Relaxed point defects in OsRuSi2 (Fm-3m)

Each is one defect in a periodic cell, named by the atoms that it adds and removes. Nearby atoms may have rearranged, and its site needn't be the most stable one. Unless it was free, the lattice is the bulk crystal's, which may come from another functional.

One interstitial H atom (HOs8Ru8Si16), relaxed in r2SCAN with the lattice free:
33
Lattice="0.0012 -5.8655 -5.8703 -5.868 -5.8643 0 -0.0012 5.8655 -5.8703" pbc="T T T"
Os -0.016 -0.012 -11.728
Si -1.474 -1.468 -10.256
Si -4.416 -4.409 -10.249
Os -2.965 -5.857 -8.787
Ru -2.943 -2.913 -8.787
Os -0.013 -2.923 -8.787
Os -2.892 0.03 -8.787
Ru -0.003 0.01 -8.787
Si -4.415 -7.328 -7.336
Si -4.416 -4.409 -7.325
Si -1.496 -4.401 -7.321
Si -1.474 -1.468 -7.317
Si -1.467 1.463 -7.324
Si -4.422 -1.56 -7.183
Ru -0.025 -2.953 -5.861
Ru -2.951 -0.013 -5.861
Os -2.94 2.912 -5.863
Ru -2.949 -5.879 -5.843
Os -2.939 -2.954 -5.841
Os -0.016 -0.012 -5.845
Ru -0.026 2.912 -5.842
Si -4.42 -7.425 -4.521
Si -4.417 -4.374 -4.4
Si -1.466 -4.402 -4.379
Si -4.417 -1.462 -4.367
Si -1.492 -1.469 -4.386
Si -1.498 1.464 -4.382
H -4.423 -6.531 -2.916
Ru -2.95 -2.924 -2.916
Os -0.017 -2.914 -2.916
Ru -0.086 0.032 -2.916
Si -4.417 -4.374 -1.433
Si -1.492 -1.469 -1.446
